Relaxed structures from a DFT study of Cr on Rh's site at the 1/2⟨110⟩ edge dislocation in Rh (Fm-3m)

They can include metastable forms and reference structures, such as a clean host or a free molecule. Learned potentials proposed many of the starting structures, and made any amorphous part.

The defect in the perfect supercell (CrRh287, net moment 0.4 μB), relaxed in PBEsol with the first 48 atoms held:
288
Lattice="21.3903 0 0 10.6951 19.6482 0 0 0 9.2623" pbc="T T T"
Rh 5.348 6.549 0
Rh 8.021 6.549 0
Rh 10.695 6.549 0
Rh 13.369 6.549 0
Rh 9.358 2.183 0.772
Rh 17.38 8.733 0.772
Rh 20.053 8.733 0.772
Rh 22.727 8.733 0.772
Rh 20.053 15.282 0.772
Rh 8.021 4.366 1.544
Rh 10.695 4.366 1.544
Rh 18.717 10.916 1.544
Rh 21.39 10.916 1.544
Rh 9.358 0 2.316
Rh 6.685 6.549 2.316
Rh 9.358 6.549 2.316
Rh 12.032 6.549 2.316
Rh 20.053 13.099 2.316
Rh 16.043 8.733 3.087
Rh 18.717 8.733 3.087
Rh 21.39 8.733 3.087
Rh 24.064 8.733 3.087
Rh 9.358 4.366 3.859
Rh 20.053 10.916 3.859
Rh 5.348 6.549 4.631
Rh 8.021 6.549 4.631
Rh 10.695 6.549 4.631
Rh 13.369 6.549 4.631
Rh 9.358 2.183 5.403
Rh 17.38 8.733 5.403
Rh 20.053 8.733 5.403
Rh 22.727 8.733 5.403
Rh 20.053 15.282 5.403
Rh 8.021 4.366 6.175
Rh 10.695 4.366 6.175
Rh 18.717 10.916 6.175
Rh 21.39 10.916 6.175
Rh 9.358 0 6.947
Rh 6.685 6.549 6.947
Rh 9.358 6.549 6.947
Rh 12.032 6.549 6.947
Rh 20.053 13.099 6.947
Rh 16.043 8.733 7.719
Rh 18.717 8.733 7.719
Rh 21.39 8.733 7.719
Rh 24.064 8.733 7.719
Rh 9.358 4.366 8.49
Rh 20.053 10.916 8.49
Rh 5.345 0 0
Rh 8.021 0 0
Rh 10.695 0 0
Rh 13.371 0 0
Rh 16.043 6.55 0
Rh 18.717 6.549 0.001
Rh 21.39 6.549 0.001
Rh 24.064 6.549 0
Rh 10.692 13.106 -0.001
Rh 16.042 13.1 -0.001
Rh 18.716 13.099 0
Rh 21.39 13.099 0
Rh 24.065 13.099 0
Rh 13.361 19.645 0
Rh 26.745 19.645 0
Rh 1.34 2.189 0.774
Rh 4.01 2.182 0.772
Rh 6.684 2.183 0.772
Rh 12.032 2.183 0.772
Rh 14.706 2.182 0.772
Rh 17.376 2.189 0.774
Rh 20.053 2.176 0.77
Rh 6.684 8.732 0.771
Rh 9.358 8.733 0.771
Rh 12.032 8.732 0.772
Rh 14.706 8.732 0.772
Rh 25.401 8.732 0.772
Rh 9.358 15.314 0.75
Rh 12.029 15.283 0.771
Rh 14.702 15.284 0.77
Rh 17.378 15.282 0.772
Rh 22.728 15.282 0.771
Rh 25.404 15.284 0.77
Rh 28.077 15.283 0.771
Rh 2.673 4.365 1.544
Rh 5.348 4.365 1.544
Rh 13.368 4.366 1.544
Rh 16.043 4.365 1.544
Rh 18.717 4.365 1.543
Rh 21.389 4.365 1.543
Rh 8.021 10.916 1.543
Rh 10.695 10.917 1.543
Rh 13.368 10.916 1.543
Rh 16.043 10.916 1.543
Rh 24.064 10.916 1.544
Rh 26.738 10.916 1.543
Rh 10.674 17.465 1.512
Rh 13.361 17.466 1.541
Rh 16.041 17.465 1.545
Rh 18.716 17.465 1.544
Rh 21.39 17.465 1.544
Rh 24.065 17.465 1.545
Rh 26.745 17.466 1.541
Rh 29.431 17.465 1.512
Rh 6.683 0 2.316
Rh 12.032 0 2.316
Rh 14.71 -0.002 2.314
Rh 4.009 6.547 2.315
Rh 14.707 6.547 2.315
Rh 17.38 6.55 2.316
Rh 20.053 6.547 2.318
Rh 22.727 6.549 2.316
Rh 9.358 13.095 2.321
Rh 12.029 13.102 2.315
Rh 14.705 13.1 2.315
Rh 17.379 13.099 2.316
Rh 22.728 13.099 2.316
Rh 25.402 13.1 2.315
Rh 28.078 13.102 2.314
Rh 12.027 19.645 2.312
Rh 14.701 19.646 2.314
Rh 28.079 19.645 2.311
Rh 30.748 19.645 2.319
Rh 2.673 2.181 3.088
Rh 5.347 2.182 3.088
Rh 8.021 2.183 3.087
Rh 10.695 2.183 3.088
Rh 13.37 2.182 3.088
Rh 16.043 2.181 3.088
Rh 18.716 2.18 3.085
Rh 21.39 2.18 3.085
Rh 5.348 8.733 3.087
Rh 8.021 8.733 3.087
Rh 10.695 8.733 3.087
Rh 13.369 8.733 3.087
Rh 10.692 15.288 3.085
Rh 13.365 15.284 3.087
Rh 16.041 15.283 3.088
Rh 18.715 15.282 3.087
Rh 21.39 15.282 3.087
Rh 24.065 15.282 3.087
Rh 26.741 15.284 3.086
Rh 29.414 15.288 3.085
Rh 4.01 4.365 3.86
Rh 6.684 4.366 3.86
Rh 12.032 4.366 3.86
Rh 14.706 4.365 3.86
Rh 17.38 4.365 3.86
Rh 20.053 4.364 3.86
Rh 22.727 4.364 3.86
Rh 6.685 10.918 3.859
Rh 9.358 10.917 3.859
Rh 12.031 10.917 3.859
Rh 14.706 10.917 3.859
Rh 17.379 10.916 3.859
Rh 22.727 10.916 3.859
Rh 25.401 10.917 3.859
Rh 12.038 17.465 3.86
Rh 14.705 17.465 3.86
Rh 17.38 17.465 3.859
Rh 20.053 17.465 3.859
Rh 22.726 17.465 3.86
Rh 25.401 17.465 3.859
Rh 28.068 17.465 3.859
Rh 30.748 17.465 3.859
Rh 5.346 0 4.631
Rh 8.021 0 4.632
Rh 10.696 0 4.632
Rh 13.37 -0.001 4.631
Rh 16.043 6.549 4.632
Rh 18.716 6.549 4.632
Rh 21.39 6.549 4.632
Rh 24.064 6.549 4.632
Rh 8.022 13.102 4.634
Rh 10.695 13.102 4.634
Rh 13.368 13.101 4.631
Rh 16.042 13.1 4.631
Rh 18.716 13.099 4.631
Rh 21.39 13.099 4.631
Rh 24.065 13.1 4.631
Rh 26.739 13.101 4.631
Rh 10.692 19.642 4.634
Rh 13.365 19.646 4.632
Rh 26.741 19.646 4.632
Rh 29.414 19.642 4.634
Rh 1.334 2.18 5.404
Rh 4.01 2.183 5.404
Rh 6.684 2.183 5.403
Rh 12.033 2.183 5.403
Rh 14.707 2.183 5.404
Rh 17.383 2.18 5.404
Rh 20.053 2.187 5.398
Rh 6.685 8.733 5.403
Rh 9.358 8.735 5.401
Rh 12.031 8.732 5.403
Rh 14.704 8.735 5.403
Rh 25.402 8.735 5.403
Rh 9.358 15.285 5.4
Rh 12.027 15.285 5.407
Rh 14.701 15.284 5.405
Rh 17.379 15.282 5.403
Rh 22.728 15.282 5.403
Rh 25.405 15.284 5.405
Rh 28.08 15.285 5.407
Rh 2.673 4.366 6.176
Rh 5.347 4.366 6.175
Rh 13.369 4.366 6.175
Rh 16.043 4.366 6.175
Rh 18.716 4.365 6.175
Rh 21.39 4.366 6.176
Rh 8.022 10.917 6.175
Rh 10.694 10.917 6.176
Rh 13.368 10.916 6.175
Rh 16.043 10.916 6.175
Rh 24.064 10.916 6.175
Rh 26.738 10.917 6.175
Rh 10.676 17.465 6.207
Rh 13.362 17.464 6.178
Rh 16.041 17.465 6.174
Rh 18.716 17.465 6.175
Rh 21.39 17.465 6.175
Rh 24.065 17.465 6.174
Rh 26.745 17.464 6.178
Rh 29.432 17.465 6.207
Rh 1.334 -0.001 6.947
Rh 6.683 0 6.947
Rh 12.033 0 6.947
Rh 17.382 -0.001 6.947
Rh 17.38 6.55 6.947
Rh 20.053 6.549 6.948
Rh 4.011 6.55 6.947
Rh 14.706 6.55 6.947
Rh 22.727 6.55 6.947
Rh 9.358 13.106 6.949
Rh 12.035 13.093 6.945
Rh 14.705 13.1 6.947
Rh 17.379 13.099 6.947
Rh 22.727 13.099 6.947
Rh 25.401 13.1 6.947
Rh 28.071 13.093 6.945
Rh 14.702 19.646 6.949
Rh 25.404 19.646 6.949
Rh 30.749 19.616 6.969
Rh 2.671 2.181 7.72
Rh 5.347 2.183 7.719
Rh 8.021 2.183 7.719
Rh 10.695 2.183 7.719
Rh 13.37 2.182 7.719
Rh 16.046 2.181 7.72
Rh 18.72 2.176 7.72
Rh 21.388 2.176 7.72
Rh 5.348 8.732 7.718
Rh 8.022 8.733 7.718
Rh 10.694 8.733 7.718
Rh 13.368 8.732 7.719
Rh 10.675 15.313 7.729
Rh 13.361 15.285 7.719
Rh 16.041 15.282 7.719
Rh 18.716 15.282 7.719
Rh 21.39 15.282 7.719
Rh 24.066 15.282 7.718
Rh 26.745 15.285 7.719
Rh 29.431 15.313 7.728
Rh 4.01 4.366 8.491
Rh 6.684 4.366 8.491
Rh 12.032 4.366 8.491
Rh 14.707 4.366 8.491
Rh 17.381 4.366 8.49
Rh 20.053 4.361 8.49
Rh 22.726 4.366 8.49
Rh 6.685 10.916 8.491
Rh 9.358 10.921 8.491
Rh 12.031 10.916 8.491
Rh 14.705 10.916 8.491
Rh 17.379 10.916 8.491
Rh 22.727 10.916 8.491
Rh 25.401 10.916 8.49
Rh 11.992 17.465 8.49
Rh 14.708 17.465 8.49
Rh 17.377 17.465 8.491
Rh 20.053 17.465 8.491
Rh 22.73 17.465 8.49
Rh 25.398 17.465 8.491
Rh 28.115 17.465 8.491
Cr 30.749 17.465 8.491
Rh 8.024 13.106 9.261
Rh 13.365 13.101 9.261
Rh 26.741 13.101 9.261
Rh 29.431 19.617 9.252
Rh 32.065 19.618 9.253
